Relaxed surfaces of Ta6MoFe (Pm-3)

Miller indices refer to the conventional cell with roughly a = 5.1 Å. A slab's termination, or an adsorbate's site, needn't be the most stable one. Unless it was free, the lattice is the bulk crystal's, which may come from another functional.

A (201) slab (10 Fe, 10 Mo and 60 Ta atoms), relaxed in r2SCAN:
80
Lattice="10.3101 0 0 5.155 11.527 0 0 0 26.427" pbc="T T F"
Fe 7.733 3.343 7.776
Ta 7.733 8.378 8.245
Ta 12.888 8.334 8.266
Mo 5.164 6.983 8.546
Mo 10.301 6.983 8.546
Ta 5.211 3.77 8.631
Ta 10.254 3.77 8.631
Ta 5.145 9.576 8.627
Ta 10.32 9.576 8.627
Ta 1.283 0.983 8.819
Ta 3.872 0.983 8.819
Ta 6.443 1.061 8.825
Ta 9.023 1.061 8.825
Ta 7.733 5.86 9.208
Ta 12.888 5.932 9.293
Fe 7.733 10.314 9.807
Fe 12.888 10.304 9.807
Ta 2.578 3.463 10.207
Ta 7.733 3.492 10.356
Ta 5.159 5.201 10.816
Ta 10.306 5.201 10.816
Mo 5.144 2.28 10.936
Mo 10.321 2.28 10.936
Ta 6.447 8.024 10.933
Ta 9.018 8.024 10.933
Ta 5.164 10.863 10.927
Ta 10.301 10.863 10.927
Ta 3.866 8.048 10.967
Ta 11.599 8.048 10.967
Ta 2.578 1.163 11.53
Ta 7.733 1.149 11.555
Fe 2.578 5.746 12.039
Fe 7.733 5.753 12.035
Ta 7.733 10.37 12.641
Ta 12.888 10.383 12.667
Ta 3.856 3.458 13.214
Ta 6.44 3.458 13.214
Ta 9.025 3.458 13.214
Ta 11.61 3.458 13.214
Ta 5.144 6.308 13.177
Ta 10.321 6.308 13.177
Mo 5.155 9.221 13.213
Mo 10.31 9.221 13.213
Ta 5.144 0.607 13.25
Ta 10.321 0.607 13.25
Ta 7.733 8.06 13.759
Ta 12.888 8.072 13.786
Fe 2.578 1.17 14.388
Fe 7.733 1.163 14.392
Ta 2.578 5.753 14.897
Ta 7.733 5.767 14.872
Mo 5.144 4.636 15.491
Mo 10.321 4.636 15.491
Ta 5.146 7.58 15.499
Ta 10.319 7.58 15.499
Ta 6.444 10.395 15.46
Ta 9.021 10.395 15.46
Ta 11.602 10.417 15.493
Ta 14.173 10.417 15.493
Ta 5.159 1.714 15.612
Ta 10.306 1.714 15.612
Ta 7.733 3.424 16.072
Ta 2.578 3.453 16.22
Fe 7.733 8.139 16.619
Fe 12.888 8.129 16.62
Ta 2.578 0.983 17.133
Ta 7.733 1.055 17.218
Ta 3.872 5.933 17.608
Ta 6.442 5.856 17.602
Ta 9.023 5.856 17.602
Ta 11.593 5.933 17.608
Ta 5.209 3.147 17.795
Ta 10.256 3.147 17.795
Ta 5.165 8.867 17.8
Ta 10.3 8.867 17.8
Mo 5.146 11.459 17.881
Mo 10.319 11.459 17.881
Ta 7.733 10.109 18.161
Ta 12.888 10.065 18.182
Fe 7.733 3.574 18.65

A (210) slab (10 Fe, 10 Mo and 60 Ta atoms), relaxed in r2SCAN:
80
Lattice="10.3101 0 0 -5.155 11.527 0 0 0 26.427" pbc="T T F"
Mo 5.153 11.368 7.609
Ta 5.157 6.649 8.2
Ta 0.003 6.728 8.243
Ta 2.574 5.338 8.618
Ta 7.738 5.337 8.619
Ta -2.783 11.138 8.556
Ta 2.781 11.138 8.557
Fe -2.588 7.997 8.719
Fe 2.586 7.999 8.719
Ta 1.286 2.23 8.833
Ta 9.021 2.229 8.834
Ta 3.83 2.272 8.838
Ta 6.478 2.276 8.836
Ta 5.153 9.132 9.211
Ta -0.003 9.08 9.261
Mo -0.001 4.61 9.669
Mo 5.154 4.57 9.692
Ta 0 11.496 10.261
Ta 5.154 11.494 10.417
Ta -2.574 9.837 10.845
Ta 2.572 9.838 10.846
Ta 2.584 4.053 10.91
Ta 7.724 4.053 10.911
Ta -1.293 6.887 10.948
Ta 1.293 6.889 10.948
Ta 3.866 6.891 10.911
Ta 6.443 6.891 10.911
Fe 2.571 1.136 10.959
Fe 7.737 1.136 10.96
Ta -0.001 2.306 11.54
Ta 5.154 2.257 11.508
Mo 0 9.226 12.03
Mo 5.155 9.212 12.048
Ta -0.001 4.618 12.664
Ta 5.154 4.603 12.664
Ta 1.308 0 13.213
Ta 3.866 0 13.213
Ta 6.444 0 13.214
Ta 9.002 0 13.214
Ta 2.58 2.878 13.22
Ta 7.728 2.879 13.22
Fe -2.578 5.764 13.214
Fe 2.578 5.764 13.214
Ta -2.573 8.648 13.207
Ta 2.575 8.649 13.207
Ta 0.001 6.924 13.763
Ta 5.156 6.909 13.763
Mo 0 2.315 14.379
Mo 5.155 2.301 14.397
Ta 5.156 9.221 14.887
Ta 0.001 9.27 14.919
Ta -1.288 4.636 15.516
Ta 1.289 4.636 15.516
Ta 3.862 4.638 15.479
Ta 6.448 4.64 15.479
Ta -2.569 7.474 15.516
Ta 2.571 7.474 15.517
Fe -2.582 10.391 15.468
Fe 2.584 10.391 15.468
Ta 2.583 1.689 15.581
Ta 7.729 1.69 15.582
Ta 0.001 0.033 16.01
Ta 5.155 0.031 16.166
Mo 0.001 6.957 16.735
Mo 5.156 6.917 16.758
Ta 0.002 2.395 17.216
Ta 5.158 2.447 17.166
Ta -3.866 9.298 17.593
Ta -1.323 9.251 17.591
Ta 1.325 9.255 17.589
Ta 3.869 9.297 17.594
Fe 2.569 3.528 17.708
Fe 7.743 3.53 17.708
Ta -2.583 6.19 17.808
Ta 2.581 6.189 17.809
Ta 2.374 0.389 17.87
Ta 7.938 0.389 17.871
Ta 5.152 4.799 18.184
Ta -0.002 4.878 18.227
Mo 0.002 0.159 18.818

A (211) slab (10 Fe, 10 Mo and 60 Ta atoms), relaxed in r2SCAN:
80
Lattice="7.2903 0 0 0 17.8576 0 0 0 24.3748" pbc="T T F"
Ta 6.088 8.072 7.676
Ta 6.088 17 7.676
Ta 1.221 3.632 7.76
Ta 1.221 12.561 7.76
Mo 3.677 0.134 8.029
Ta 1.668 7.001 8.016
Mo 3.677 9.063 8.029
Ta 1.668 15.93 8.016
Ta 5.538 2.477 8.064
Ta 5.538 11.406 8.064
Fe 3.684 4.531 8.245
Fe 3.684 13.46 8.244
Ta 6.539 5.292 8.56
Ta 6.539 14.221 8.56
Ta 0.751 0.682 8.661
Ta 0.751 9.611 8.661
Ta 2.775 2.145 9.584
Ta 4.606 6.698 9.64
Ta 2.775 11.074 9.584
Ta 4.606 15.627 9.64
Mo 0.003 2.989 10.018
Ta 1.839 5.308 10.046
Mo 0.003 11.918 10.018
Ta 1.839 14.237 10.046
Ta 5.428 0.742 10.102
Fe 7.278 7.478 10.136
Ta 5.428 9.671 10.102
Fe 7.278 16.407 10.136
Ta 4.555 3.722 10.624
Ta 2.724 8.199 10.597
Ta 4.555 12.651 10.624
Ta 2.724 17.128 10.597
Ta 0.911 0.725 11.686
Ta 6.407 5.21 11.659
Ta 0.911 9.653 11.686
Ta 6.407 14.139 11.659
Ta 1.811 3.711 12.148
Ta 1.811 12.639 12.148
Fe 3.645 1.488 12.187
Mo 3.645 5.953 12.187
Ta 5.48 8.194 12.227
Fe 3.645 10.417 12.187
Mo 3.645 14.881 12.187
Ta 5.48 17.123 12.227
Ta 6.38 2.252 12.689
Ta 0.883 6.695 12.716
Ta 6.38 11.181 12.689
Ta 0.883 15.623 12.716
Ta 4.566 3.706 13.778
Ta 2.736 8.183 13.751
Ta 4.566 12.634 13.778
Ta 2.736 17.112 13.751
Fe 0.012 4.427 14.239
Fe 0.012 13.356 14.239
Ta 1.863 2.234 14.273
Ta 5.452 6.597 14.328
Ta 1.863 11.163 14.273
Ta 5.452 15.526 14.328
Mo 7.287 8.916 14.357
Mo 7.287 17.845 14.357
Ta 2.684 5.207 14.735
Ta 2.684 14.136 14.735
Ta 4.516 0.831 14.791
Ta 4.516 9.76 14.791
Ta 6.54 2.294 15.713
Ta 6.539 11.223 15.713
Ta 0.752 6.613 15.815
Ta 0.752 15.542 15.815
Fe 3.606 7.374 16.13
Fe 3.606 16.302 16.13
Ta 1.752 0.499 16.311
Mo 3.613 2.842 16.346
Ta 1.752 9.428 16.311
Mo 3.613 11.771 16.346
Ta 5.623 4.904 16.359
Ta 5.623 13.833 16.359
Ta 6.07 8.273 16.615
Ta 6.07 17.202 16.615
Ta 1.203 3.833 16.698
Ta 1.203 12.762 16.698

A (111) slab (8 Fe, 8 Mo and 48 Ta atoms), relaxed in r2SCAN:
64
Lattice="7.2903 0 0 0 12.6272 0 0 0 26.805" pbc="T T F"
Mo 7.263 0.002 7.782
Ta 2.983 0.002 8.39
Ta 5.783 2.544 8.388
Ta 2.123 3.696 8.402
Ta 6.644 6.298 8.392
Ta 2.171 8.957 8.409
Ta 5.795 10.06 8.392
Fe 3.631 2.105 9.301
Fe 0.008 8.409 9.26
Ta 1.889 6.174 9.649
Ta 4.417 7.869 9.641
Ta 0.77 1.582 9.723
Ta 4.643 4.846 9.653
Ta 0.955 11.181 9.705
Ta 5.535 12.524 9.719
Mo 3.637 10.495 10.245
Mo 0.003 4.24 10.291
Ta 2.699 0.534 11.236
Ta 5.475 2.072 11.246
Ta 2.777 3.72 11.207
Ta 6.327 6.868 11.207
Ta 1.82 8.357 11.201
Ta 6.406 10.012 11.235
Fe 3.643 6.307 11.91
Fe 7.289 0.003 11.965
Ta 5.505 4.245 12.637
Ta 0.922 5.749 12.634
Ta 4.503 8.952 12.617
Ta 1.847 10.545 12.636
Ta 4.567 12.053 12.64
Ta 0.879 2.646 12.654
Mo 3.65 2.111 13.405
Mo 7.285 8.411 13.401
Ta 6.432 1.57 14.189
Ta 2.724 4.772 14.171
Ta 5.431 6.276 14.169
Ta 2.766 7.876 14.151
Ta 6.369 11.095 14.165
Ta 1.798 12.604 14.169
Fe 3.646 10.519 14.84
Fe 0.002 4.214 14.895
Ta 4.529 0.509 15.57
Ta 1.825 2.164 15.604
Ta 4.608 3.654 15.599
Ta 0.868 6.802 15.598
Ta 5.46 8.45 15.56
Ta 0.946 9.988 15.57
Mo 3.642 6.281 16.514
Mo 0.008 0.027 16.561
Ta 2.875 8.94 17.082
Ta 5.4 10.625 17.087
Ta 2.69 11.968 17.1
Ta 6.519 2.652 17.165
Ta 1.756 4.347 17.157
Ta 6.293 5.676 17.153
Fe 3.637 2.113 17.545
Fe 0.013 8.416 17.505
Ta 5.14 0.462 18.413
Ta 1.475 1.566 18.396
Ta 4.291 4.224 18.414
Ta 1.522 6.825 18.404
Ta 5.152 7.977 18.417
Ta 0.662 10.518 18.416
Mo 3.672 10.519 19.023

A (201) slab (10 Fe, 10 Mo and 60 Ta atoms), relaxed in r2SCAN with the first 32 atoms held:
80
Lattice="10.3101 0 0 5.155 11.527 0 0 0 25.8531" pbc="T T F"
Ta 1.294 1.153 10.908
Ta 3.861 1.153 10.908
Ta 6.449 1.153 10.908
Ta 9.016 1.153 10.908
Ta 5.155 4.032 10.903
Ta 10.31 4.032 10.903
Mo 5.155 6.916 10.908
Mo 10.31 6.916 10.908
Ta 5.155 9.8 10.913
Ta 10.31 9.8 10.913
Ta 2.578 5.759 11.487
Ta 7.733 5.759 11.487
Fe 7.733 10.374 12.061
Fe 12.888 10.374 12.061
Ta 2.578 3.463 12.635
Ta 7.733 3.463 12.635
Mo 5.155 2.305 13.214
Mo 10.31 2.305 13.214
Ta 5.155 5.19 13.218
Ta 10.31 5.19 13.218
Ta 3.861 8.069 13.214
Ta 6.449 8.069 13.214
Ta 9.016 8.069 13.214
Ta 11.604 8.069 13.214
Ta 5.155 10.948 13.209
Ta 10.31 10.948 13.209
Ta 2.578 1.148 13.792
Ta 7.733 1.148 13.792
Fe 2.578 5.764 14.366
Fe 7.733 5.764 14.366
Ta 7.733 10.379 14.94
Ta 12.888 10.379 14.94
Fe 7.733 8.074 7.757
Fe 12.888 8.074 7.757
Ta 2.578 1.475 8.221
Ta 7.733 1.475 8.221
Mo 5.155 0.079 8.528
Mo 10.31 0.079 8.528
Ta 5.155 2.715 8.618
Ta 10.31 2.715 8.618
Ta 5.155 8.537 8.579
Ta 10.31 8.537 8.579
Ta 3.862 5.745 8.769
Ta 6.448 5.745 8.769
Ta 9.017 5.745 8.769
Ta 11.603 5.745 8.769
Ta 7.733 10.525 9.207
Ta 12.888 10.525 9.207
Fe 2.578 3.434 9.762
Fe 7.733 3.434 9.762
Ta 7.733 8.157 10.347
Ta 12.888 8.157 10.347
Ta 5.155 0.68 15.509
Ta 10.31 0.68 15.509
Ta 3.864 3.473 15.465
Ta 6.446 3.473 15.465
Ta 9.019 3.473 15.465
Ta 11.601 3.473 15.465
Mo 5.155 9.256 15.517
Mo 10.31 9.256 15.517
Ta 5.155 6.297 15.611
Ta 10.31 6.297 15.611
Ta 7.733 8.086 16.224
Ta 12.888 8.086 16.224
Fe 2.578 1.237 16.632
Fe 7.733 1.237 16.632
Ta 2.578 5.613 17.093
Ta 7.733 5.613 17.093
Ta 6.429 10.566 17.613
Ta 9.036 10.566 17.613
Ta 11.584 10.566 17.613
Ta 14.191 10.566 17.613
Ta 5.155 7.802 17.711
Ta 10.31 7.802 17.711
Ta 5.155 1.961 17.818
Ta 10.31 1.961 17.818
Mo 5.155 4.524 17.867
Mo 10.31 4.524 17.867
Ta 2.578 3.188 18.171
Ta 7.733 3.188 18.171

A (311) slab (8 Fe, 8 Mo and 48 Ta atoms, net moment 1 μB), relaxed in r2SCAN with the first 24 atoms held:
64
Lattice="7.2903 0 0 -3.6452 12.0896 0 0 0 26.9475" pbc="T T F"
Ta 2.73 0.828 11.339
Ta -0.907 6.873 11.339
Ta -1.823 9.894 11.332
Mo 3.645 7.693 11.726
Ta 0.915 2.469 12.113
Ta 1.823 5.493 12.119
Ta 0.907 8.514 12.113
Fe 3.645 3.297 12.503
Ta 5.468 1.101 12.887
Ta -0.915 4.125 12.893
Ta 2.738 10.17 12.893
Mo 0 10.991 13.28
Ta 4.56 5.767 13.667
Ta -1.823 8.79 13.674
Ta -2.738 11.811 13.667
Fe 0 6.594 14.057
Ta 2.738 1.377 14.448
Ta 1.823 4.399 14.441
Ta 2.73 7.422 14.448
Mo 0 2.198 14.835
Ta 4.553 3.019 15.222
Ta 0.915 9.064 15.222
Ta 1.823 12.087 15.228
Fe 3.645 9.892 15.612
Ta 1.933 7.838 7.571
Ta 1.273 4.657 7.786
Ta 0.602 10.367 7.814
Fe 3.702 5.68 8.048
Ta 5.551 3.558 8.283
Ta -0.735 6.386 8.324
Ta 6.159 0.195 8.407
Mo 3.632 1.047 8.55
Ta -1.88 11.201 9
Ta 4.663 7.984 9.11
Ta 0.769 1.868 9.157
Fe 0 8.804 9.458
Ta 2.784 3.487 9.819
Ta 1.851 6.673 9.793
Ta 2.786 9.634 9.769
Mo 0.013 4.391 10.119
Ta 5.401 2.169 10.529
Ta 4.564 5.226 10.555
Ta 0.903 11.234 10.612
Fe 7.268 0 10.975
Ta -0.936 4.657 16.014
Ta -1.779 7.72 16.043
Ta -0.879 10.733 15.952
Mo 3.604 5.494 16.415
Ta 0.864 0.257 16.7
Ta 0.85 6.395 16.741
Ta 1.757 3.2 16.781
Fe 3.6 1.103 17.104
Ta 2.842 7.999 17.425
Ta 6.238 1.852 17.545
Ta 1.917 10.83 17.624
Mo 0.032 8.829 18.026
Ta -2.536 9.696 18.141
Ta 4.315 3.531 18.224
Ta 5.329 6.313 18.288
Fe -0.11 4.218 18.5
Ta 2.307 5.244 18.797
Ta -0.686 11.581 18.772
Ta 1.592 2.039 19.113
Mo -3.44 12.084 19.314

A (110) slab (6 Fe, 6 Mo and 36 Ta atoms), relaxed in r2SCAN:
48
Lattice="7.2903 0 0 0 10.3101 0 0 0 25.8355" pbc="T T F"
Ta 2.067 1.468 7.993
Ta 2.067 8.841 7.993
Ta 4.63 0 8.379
Ta 6.071 2.514 8.469
Ta 6.071 7.796 8.469
Ta 4.878 5.155 8.562
Mo 0.01 -0.001 9.117
Mo 7.26 5.154 9.162
Fe 3.755 2.591 9.424
Fe 3.755 7.718 9.424
Ta 0.819 2.579 10.19
Ta 2.831 5.154 10.169
Ta 0.819 7.729 10.19
Ta 2.794 -0.001 10.264
Ta 5.509 1.285 11.127
Ta 5.509 9.023 11.126
Ta 5.494 3.859 11.178
Ta 5.494 6.45 11.178
Ta 0.892 5.154 11.946
Ta 0.886 -0.001 12.018
Ta 2.72 2.594 11.995
Ta 2.719 7.714 11.995
Mo 3.645 -0.001 12.918
Fe 0 2.586 12.918
Mo 3.645 5.154 12.918
Fe 0 7.722 12.918
Ta 6.405 -0.001 13.818
Ta 4.571 2.594 13.841
Ta 4.571 7.714 13.841
Ta 6.398 5.154 13.889
Ta 1.781 1.285 14.709
Ta 1.796 3.859 14.658
Ta 1.796 6.45 14.658
Ta 1.781 9.023 14.709
Ta 4.497 -0.001 15.572
Ta 6.471 2.579 15.645
Ta 6.471 7.729 15.645
Ta 4.459 5.154 15.667
Fe 3.535 2.591 16.411
Fe 3.535 7.718 16.411
Mo 7.281 -0.001 16.719
Mo 0.03 5.154 16.673
Ta 2.413 5.155 17.274
Ta 1.22 2.514 17.367
Ta 1.219 7.796 17.367
Ta 2.66 0 17.456
Ta 5.223 1.468 17.842
Ta 5.224 8.841 17.842

A (100) slab (4 Fe, 4 Mo and 24 Ta atoms), relaxed in r2SCAN with the first 16 atoms held:
32
Lattice="7.2903 0 0 0 7.2903 0 0 0 23.9267" pbc="T T F"
Mo 0 0 10.028
Ta 2.738 0.907 10.028
Ta 0.907 2.738 10.028
Mo 3.645 3.645 10.028
Ta 6.383 4.553 10.028
Ta 4.553 6.383 10.028
Ta 5.468 1.823 11.322
Ta 1.823 5.468 11.322
Fe 3.645 0 12.605
Ta 0.915 0.915 12.605
Ta 2.73 2.73 12.605
Fe 0 3.645 12.605
Ta 4.56 4.56 12.605
Ta 6.375 6.375 12.605
Ta 5.468 1.823 13.888
Ta 1.823 5.468 13.888
Fe 3.645 0 7.624
Ta 0.927 0.927 7.631
Ta 2.718 2.718 7.631
Fe 0 3.645 7.624
Ta 4.572 4.572 7.631
Ta 6.364 6.364 7.631
Ta 5.468 1.823 8.564
Ta 1.823 5.468 8.564
Ta 2.748 0.897 15.058
Ta 0.897 2.748 15.058
Ta 6.393 4.542 15.058
Ta 4.542 6.393 15.058
Mo 0 0 15.316
Mo 3.645 3.645 15.316
Ta 5.468 1.823 16.404
Ta 1.823 5.468 16.404

A (210) slab (10 Fe, 10 Mo and 60 Ta atoms), relaxed in r2SCAN with the first 32 atoms held:
80
Lattice="10.3101 0 0 -5.155 11.527 0 0 0 25.8482" pbc="T T F"
Ta 0 2.301 10.903
Ta 5.155 2.301 10.903
Mo 0 9.222 11.482
Mo 5.155 9.222 11.482
Ta 0 4.616 12.061
Ta 5.155 4.616 12.061
Ta 1.294 0 12.635
Ta 3.861 0 12.635
Ta 6.449 0 12.635
Ta 9.016 0 12.635
Ta 2.578 2.884 12.63
Ta 7.733 2.884 12.63
Fe -2.578 5.764 12.635
Fe 2.578 5.764 12.635
Ta -2.578 8.643 12.64
Ta 2.578 8.643 12.64
Ta 0 6.911 13.209
Ta 5.155 6.911 13.209
Mo 0 2.305 13.787
Mo 5.155 2.305 13.787
Ta 0 9.226 14.366
Ta 5.155 9.226 14.366
Ta 2.578 1.727 14.945
Ta 7.733 1.727 14.945
Ta -1.294 4.611 14.94
Ta 1.294 4.611 14.94
Ta 3.861 4.611 14.94
Ta 6.449 4.611 14.94
Ta -2.578 7.495 14.935
Ta 2.578 7.495 14.935
Fe -2.578 10.374 14.94
Fe 2.578 10.374 14.94
Ta 0 6.732 7.667
Ta 5.155 6.732 7.667
Ta 2.578 5.369 8.032
Ta 7.733 5.369 8.032
Ta -2.578 11.296 8.113
Ta 2.578 11.296 8.113
Ta 1.317 2.311 8.237
Ta 3.838 2.311 8.237
Ta 6.472 2.311 8.237
Ta 8.993 2.311 8.237
Fe -2.578 7.978 8.163
Fe 2.578 7.978 8.163
Ta 0 9.091 8.749
Ta 5.155 9.091 8.749
Mo 0 4.619 9.096
Mo 5.155 4.619 9.096
Ta 0 0.005 9.677
Ta 5.155 0.005 9.677
Ta 2.578 4.066 10.326
Ta 7.733 4.066 10.326
Ta -2.578 9.829 10.254
Ta 2.578 9.829 10.254
Fe 2.578 1.162 10.386
Fe 7.733 1.162 10.386
Ta -1.291 6.883 10.386
Ta 1.291 6.883 10.386
Ta 3.864 6.883 10.386
Ta 6.446 6.883 10.386
Ta 0 0.036 15.499
Ta 5.155 0.036 15.499
Mo 0 6.929 16.176
Mo 5.155 6.929 16.176
Ta 0 2.413 16.64
Ta 5.155 2.413 16.64
Ta -3.867 9.302 17.058
Ta -1.288 9.302 17.058
Ta 1.288 9.302 17.058
Ta 3.867 9.302 17.058
Fe 2.578 3.523 17.168
Fe 7.733 3.523 17.168
Ta -2.578 6.196 17.224
Ta 2.578 6.196 17.224
Ta 2.578 0.434 17.293
Ta 7.733 0.434 17.293
Ta 0 4.871 17.646
Ta 5.155 4.871 17.646
Mo 0 0.16 18.161
Mo 5.155 0.16 18.161

A (100) slab (8 Fe, 8 Mo and 48 Ta atoms, net moment 1.7 μB), relaxed in r2SCAN with the first 28 atoms held:
64
Lattice="7.2903 0 0 0 14.5806 0 0 0 25.2101" pbc="T T F"
Mo 0 0 11.311
Ta 4.553 0.907 11.311
Ta 6.383 2.738 11.311
Mo 3.645 3.645 11.311
Ta 0.907 4.553 11.311
Ta 2.738 6.383 11.311
Mo 0 7.29 11.311
Ta 4.553 8.198 11.311
Ta 6.383 10.028 11.311
Mo 3.645 10.935 11.311
Ta 0.907 11.843 11.311
Ta 2.738 13.673 11.311
Ta 1.823 1.823 12.605
Ta 5.468 5.468 12.605
Ta 1.823 9.113 12.605
Ta 5.468 12.758 12.605
Fe 3.645 0 13.888
Ta 6.375 0.915 13.888
Ta 4.56 2.73 13.888
Fe 0 3.645 13.888
Ta 2.73 4.56 13.888
Ta 0.915 6.375 13.888
Fe 3.645 7.29 13.888
Ta 6.375 8.205 13.888
Ta 4.56 10.02 13.888
Fe 0 10.935 13.888
Ta 2.73 11.851 13.888
Ta 0.915 13.666 13.888
Ta 1.35 9.658 7.495
Ta 5.941 12.212 7.495
Ta 6.401 8.263 8.829
Ta 4.55 10.034 8.833
Ta 2.74 11.837 8.833
Ta 0.889 13.608 8.829
Ta 6.34 0.854 8.9
Ta 4.586 2.728 8.913
Fe 0 3.645 8.911
Ta 2.704 4.562 8.913
Ta 0.95 6.437 8.9
Fe 3.647 7.309 8.865
Fe 0 10.935 8.864
Fe 3.643 14.562 8.865
Ta 1.825 1.8 9.848
Ta 5.465 5.49 9.848
Ta 1.854 9.097 9.954
Ta 5.437 12.774 9.954
Ta 1.826 9.159 15.154
Ta 5.464 12.712 15.154
Ta 1.82 1.761 15.352
Ta 5.471 5.529 15.352
Ta 4.634 0.819 16.273
Ta 6.3 2.798 16.262
Ta 0.99 4.492 16.262
Ta 2.657 6.471 16.273
Ta 4.459 8.294 16.335
Ta 6.423 9.999 16.315
Ta 0.867 11.872 16.315
Ta 2.832 13.576 16.335
Mo 3.645 3.645 16.438
Mo 0.044 7.327 16.61
Mo 3.645 10.935 16.609
Mo 7.246 14.544 16.61
Ta 1.701 9.059 17.672
Ta 5.589 12.812 17.672

A (311) slab (8 Fe, 8 Mo and 48 Ta atoms, net moment 2.9 μB), relaxed in r2SCAN with the first 21 atoms held:
64
Lattice="7.2903 0 0 -3.6452 12.0896 0 0 0 27.3344" pbc="T T F"
Fe 0 0 11.723
Ta 2.73 0.828 12.113
Ta -0.907 6.873 12.113
Ta -1.823 9.894 12.106
Mo 3.645 7.693 12.5
Ta 0.915 2.469 12.887
Ta 1.823 5.493 12.893
Ta 0.907 8.514 12.887
Fe 3.645 3.297 13.277
Ta 5.468 1.101 13.661
Ta -0.915 4.125 13.667
Ta 2.738 10.17 13.667
Mo 0 10.991 14.054
Ta 4.56 5.767 14.441
Ta -1.823 8.79 14.448
Ta -2.738 11.811 14.441
Fe 0 6.594 14.831
Ta 2.738 1.377 15.222
Ta 1.823 4.399 15.215
Ta 2.73 7.422 15.222
Mo 0 2.198 15.608
Ta -1.095 8.832 7.762
Mo 3.644 9.905 7.993
Ta 1.728 7.984 8.239
Ta 0.796 10.627 8.423
Ta 1.255 4.572 8.552
Fe 3.707 5.591 8.877
Ta 5.618 3.541 9.027
Ta -0.71 6.37 9.089
Ta 6.24 0.262 9.17
Mo 3.638 1.168 9.325
Ta -1.852 11.073 9.643
Ta 0.822 1.888 9.929
Ta 4.616 7.978 9.862
Fe 0.007 8.844 10.239
Ta 1.855 6.679 10.538
Ta 2.803 3.489 10.618
Ta 2.75 9.665 10.575
Mo 0.029 4.392 10.91
Ta 5.432 2.173 11.307
Ta 4.58 5.202 11.352
Ta 0.87 11.257 11.358
Ta 4.53 3.033 15.961
Ta 0.928 9.069 15.994
Ta 1.846 12.016 16.027
Fe 3.664 9.873 16.367
Ta -0.877 10.753 16.738
Ta -0.918 4.676 16.757
Ta -1.79 7.717 16.774
Mo 3.619 5.502 17.159
Ta 0.824 0.241 17.465
Ta 0.888 6.42 17.494
Ta 1.752 3.23 17.661
Fe 3.709 1.056 17.776
Ta 6.28 1.949 18.2
Ta 2.881 8.097 18.19
Ta 1.781 10.796 18.362
Mo 0.025 8.721 18.74
Ta -2.377 9.766 18.876
Ta 4.436 3.573 18.976
Ta -1.913 6.46 19.061
Fe -0.099 4.404 19.231
Ta 2.237 1.43 19.518
Ta 2.548 5.429 19.504

A (110) slab (6 Fe, 6 Mo and 36 Ta atoms), relaxed in r2SCAN with the first 16 atoms held:
48
Lattice="7.2903 0 0 0 10.3101 0 0 0 24.928" pbc="T T F"
Ta 5.468 1.294 11.095
Ta 5.468 3.861 11.095
Ta 5.468 6.449 11.095
Ta 5.468 9.016 11.095
Ta 0.907 0 12.01
Ta 2.73 2.578 12.003
Ta 0.907 5.155 12.01
Ta 2.73 7.733 12.003
Mo 3.645 0 12.918
Fe 0 2.578 12.918
Mo 3.645 5.155 12.918
Fe 0 7.733 12.918
Ta 6.383 0 13.825
Ta 4.56 2.578 13.833
Ta 6.383 5.155 13.825
Ta 4.56 7.733 13.833
Ta 1.929 1.303 7.782
Ta 1.929 3.852 7.782
Ta 1.929 6.458 7.782
Ta 1.929 9.007 7.782
Ta 4.69 0 8.382
Ta 6.191 2.578 8.385
Ta 4.69 5.155 8.382
Ta 6.191 7.733 8.385
Mo 7.225 0 9.209
Mo 7.225 5.155 9.209
Fe 3.731 2.578 9.282
Fe 3.731 7.733 9.282
Ta 2.79 0 10.196
Ta 0.853 2.578 10.19
Ta 2.79 5.155 10.196
Ta 0.853 7.733 10.19
Ta 1.778 1.293 14.653
Ta 1.778 3.862 14.653
Ta 1.778 6.448 14.653
Ta 1.778 9.017 14.653
Ta 4.427 0 15.644
Ta 6.437 2.578 15.627
Ta 4.427 5.155 15.644
Ta 6.437 7.733 15.627
Fe 3.523 2.578 16.4
Fe 3.523 7.733 16.4
Mo 7.21 0 16.586
Mo 7.21 5.155 16.586
Ta 2.308 0 17.277
Ta 1.144 2.578 17.283
Ta 2.308 5.155 17.277
Ta 1.144 7.733 17.283
